Relaxed structures from a DFT study of SiH adsorbed on Si-terminated C49-TiSi2(021) (axes a < c < b)

They can include metastable forms and reference structures, such as a clean host or a free molecule. Learned potentials proposed many of the starting structures, and made any amorphous part.

A slab (HSi61Ti30), relaxed in rev-vdW-DF2 with the first 50 atoms held:
92
Lattice="11.7086 0 0 -1.6479 11.592 0 0 0 25" pbc="T T F"
Si 1.822 2.099 6
Si 10.859 4.418 6
Si 8.188 6.736 6
Si 5.517 9.055 6
Si 2.845 11.373 6
Si 8.806 2.053 6.371
Si 6.135 4.371 6.371
Si 3.464 6.689 6.371
Si 0.793 9.008 6.371
Si 9.83 11.326 6.371
Ti 7.108 0.096 7.026
Ti 4.437 2.414 7.026
Ti 1.766 4.732 7.026
Ti -0.906 7.051 7.026
Ti 8.132 9.369 7.026
Ti 11.299 2.226 7.299
Ti 8.627 4.544 7.299
Ti 5.956 6.863 7.299
Ti 3.285 9.181 7.299
Ti 0.614 11.499 7.299
Si 9.6 0.269 7.954
Si 6.929 2.587 7.954
Si 4.258 4.906 7.954
Si 1.586 7.224 7.954
Si -1.085 9.543 7.954
Si 4.876 0.222 8.325
Si 2.205 2.541 8.325
Si -0.466 4.859 8.325
Si 8.571 7.177 8.325
Si 5.9 9.496 8.325
Si 0.732 0.844 9.162
Si 9.77 3.162 9.162
Si 7.098 5.481 9.162
Si 4.427 7.799 9.162
Si 1.756 10.117 9.162
Si 7.717 0.797 9.533
Si 5.045 3.115 9.533
Si 2.374 5.434 9.533
Si -0.297 7.752 9.533
Si 8.74 10.07 9.533
Ti 3.347 1.158 10.188
Ti 0.676 3.477 10.188
Ti 9.713 5.795 10.188
Ti 7.042 8.114 10.188
Ti 4.371 10.432 10.188
Ti 10.209 0.97 10.46
Ti 7.538 3.289 10.46
Ti 4.866 5.607 10.46
Ti 2.195 7.926 10.46
Ti -0.476 10.244 10.46
Si 5.841 1.332 11.136
Si 3.168 3.65 11.133
Si 0.497 5.971 11.136
Si 9.563 8.28 11.096
Si 6.852 10.634 11.096
Si 1.146 1.32 11.531
Si 10.182 3.644 11.524
Si 7.495 5.931 11.502
Si 4.817 8.255 11.502
Si 2.174 10.594 11.524
Si 8.712 1.96 12.327
Si 6.034 4.254 12.331
Si 3.362 6.572 12.331
Si 0.714 8.901 12.327
Si 9.736 11.218 12.349
Si 7.633 8.795 12.617
Si 3.918 1.815 12.805
Si 1.246 4.134 12.805
Si 10.304 6.463 12.842
Si 4.949 11.111 12.842
Ti 5.921 6.822 13.345
Ti 11.239 2.164 13.367
Ti 8.579 4.493 13.382
Ti 3.241 9.126 13.382
Ti 0.561 11.432 13.367
Ti 10.158 8.993 13.528
Ti 7.474 11.322 13.528
Ti 6.456 2.04 13.61
Ti 3.783 4.359 13.605
Ti 1.111 6.679 13.61
Si 8.391 7.168 14.291
Si 5.916 9.316 14.291
Si 4.788 0.126 14.37
Si 2.124 2.448 14.363
Si -0.549 4.758 14.37
Si 8.867 2.136 14.649
Si 0.867 9.079 14.649
Si 6.199 4.455 14.652
Si 3.538 6.764 14.652
Si 9.902 11.409 14.728
Si 8.258 9.515 15.332
H 8.293 9.556 16.833

A slab (HSi61Ti30), relaxed in rev-vdW-DF2 with the first 50 atoms held:
92
Lattice="11.7086 0 0 -1.6479 11.592 0 0 0 25" pbc="T T F"
Si 1.822 2.099 6
Si 10.859 4.418 6
Si 8.188 6.736 6
Si 5.517 9.055 6
Si 2.845 11.373 6
Si 8.806 2.053 6.371
Si 6.135 4.371 6.371
Si 3.464 6.689 6.371
Si 0.793 9.008 6.371
Si 9.83 11.326 6.371
Ti 7.108 0.096 7.026
Ti 4.437 2.414 7.026
Ti 1.766 4.732 7.026
Ti -0.906 7.051 7.026
Ti 8.132 9.369 7.026
Ti 11.299 2.226 7.299
Ti 8.627 4.544 7.299
Ti 5.956 6.863 7.299
Ti 3.285 9.181 7.299
Ti 0.614 11.499 7.299
Si 9.6 0.269 7.954
Si 6.929 2.587 7.954
Si 4.258 4.906 7.954
Si 1.586 7.224 7.954
Si -1.085 9.543 7.954
Si 4.876 0.222 8.325
Si 2.205 2.541 8.325
Si -0.466 4.859 8.325
Si 8.571 7.177 8.325
Si 5.9 9.496 8.325
Si 0.732 0.844 9.162
Si 9.77 3.162 9.162
Si 7.098 5.481 9.162
Si 4.427 7.799 9.162
Si 1.756 10.117 9.162
Si 7.717 0.797 9.533
Si 5.045 3.115 9.533
Si 2.374 5.434 9.533
Si -0.297 7.752 9.533
Si 8.74 10.07 9.533
Ti 3.347 1.158 10.188
Ti 0.676 3.477 10.188
Ti 9.713 5.795 10.188
Ti 7.042 8.114 10.188
Ti 4.371 10.432 10.188
Ti 10.209 0.97 10.46
Ti 7.538 3.289 10.46
Ti 4.866 5.607 10.46
Ti 2.195 7.926 10.46
Ti -0.476 10.244 10.46
Si 5.844 1.34 11.127
Si 3.168 3.651 11.123
Si 0.498 5.969 11.126
Si 9.557 8.288 11.116
Si 6.865 10.61 11.141
Si 1.159 1.33 11.517
Si 10.191 3.651 11.516
Si 7.51 5.967 11.518
Si 4.832 8.272 11.525
Si 2.17 10.597 11.508
Si 8.717 1.964 12.317
Si 6.047 4.28 12.329
Si 0.708 8.902 12.323
Si 9.759 11.226 12.32
Si 3.383 6.607 12.388
Si 3.929 1.821 12.787
Si 1.257 4.138 12.789
Si 10.288 6.457 12.795
Si 7.685 8.753 12.755
Si 4.939 11.127 12.79
Ti 11.259 2.179 13.334
Ti 8.576 4.499 13.34
Ti 0.582 11.439 13.341
Ti 5.922 6.83 13.391
Ti 3.221 9.16 13.379
Ti 6.458 2.063 13.616
Ti 3.786 4.329 13.565
Ti 1.092 6.668 13.569
Ti 10.175 9 13.608
Ti 7.529 11.37 13.582
Si 2.127 2.432 14.34
Si -0.553 4.757 14.341
Si 5.992 9.488 14.283
Si 4.779 0.158 14.357
Si 8.525 7.074 14.364
Si 8.89 2.166 14.63
Si 0.888 9.063 14.645
Si 9.933 11.421 14.635
Si 6.186 4.474 14.651
Si 3.466 6.618 14.748
Si 4.486 8.476 15.609
H 4.646 8.548 17.095

A slab (HSi61Ti30), relaxed in rev-vdW-DF2 with the first 50 atoms held:
92
Lattice="11.7086 0 0 -1.6479 11.592 0 0 0 25" pbc="T T F"
Si 1.822 2.099 6
Si 10.859 4.418 6
Si 8.188 6.736 6
Si 5.517 9.055 6
Si 2.845 11.373 6
Si 8.806 2.053 6.371
Si 6.135 4.371 6.371
Si 3.464 6.689 6.371
Si 0.793 9.008 6.371
Si 9.83 11.326 6.371
Ti 7.108 0.096 7.026
Ti 4.437 2.414 7.026
Ti 1.766 4.732 7.026
Ti -0.906 7.051 7.026
Ti 8.132 9.369 7.026
Ti 11.299 2.226 7.299
Ti 8.627 4.544 7.299
Ti 5.956 6.863 7.299
Ti 3.285 9.181 7.299
Ti 0.614 11.499 7.299
Si 9.6 0.269 7.954
Si 6.929 2.587 7.954
Si 4.258 4.906 7.954
Si 1.586 7.224 7.954
Si -1.085 9.543 7.954
Si 4.876 0.222 8.325
Si 2.205 2.541 8.325
Si -0.466 4.859 8.325
Si 8.571 7.177 8.325
Si 5.9 9.496 8.325
Si 0.732 0.844 9.162
Si 9.77 3.162 9.162
Si 7.098 5.481 9.162
Si 4.427 7.799 9.162
Si 1.756 10.117 9.162
Si 7.717 0.797 9.533
Si 5.045 3.115 9.533
Si 2.374 5.434 9.533
Si -0.297 7.752 9.533
Si 8.74 10.07 9.533
Ti 3.347 1.158 10.188
Ti 0.676 3.477 10.188
Ti 9.713 5.795 10.188
Ti 7.042 8.114 10.188
Ti 4.371 10.432 10.188
Ti 10.209 0.97 10.46
Ti 7.538 3.289 10.46
Ti 4.866 5.607 10.46
Ti 2.195 7.926 10.46
Ti -0.476 10.244 10.46
Si 5.846 1.339 11.149
Si 3.171 3.653 11.127
Si 0.496 5.977 11.134
Si 9.543 8.288 11.134
Si 6.865 10.608 11.127
Si 1.155 1.323 11.512
Si 10.192 3.635 11.511
Si 7.507 5.965 11.511
Si 4.842 8.284 11.512
Si 2.173 10.598 11.511
Si 3.369 6.593 12.32
Si 0.705 8.907 12.323
Si 9.748 11.219 12.32
Si 8.706 1.968 12.369
Si 6.066 4.26 12.369
Si 3.924 1.832 12.812
Si 1.253 4.149 12.784
Si 10.299 6.471 12.822
Si 7.626 8.78 12.784
Si 4.956 11.098 12.812
Ti 11.281 2.175 13.339
Ti 8.617 4.532 13.342
Ti 5.908 6.838 13.339
Ti 3.237 9.135 13.336
Ti 0.575 11.446 13.336
Ti 6.455 2.041 13.633
Ti 3.755 4.379 13.573
Ti 1.117 6.685 13.609
Ti 10.156 9.002 13.609
Ti 7.502 11.289 13.573
Si 4.796 0.13 14.359
Si 2.114 2.472 14.354
Si -0.522 4.749 14.361
Si 8.47 7.107 14.361
Si 5.845 9.396 14.354
Si 3.527 6.805 14.636
Si 0.877 9.105 14.636
Si 9.936 11.405 14.636
Si 9 1.997 14.712
Si 6.053 4.555 14.712
Si 8.007 3.829 15.699
H 7.929 3.74 17.19
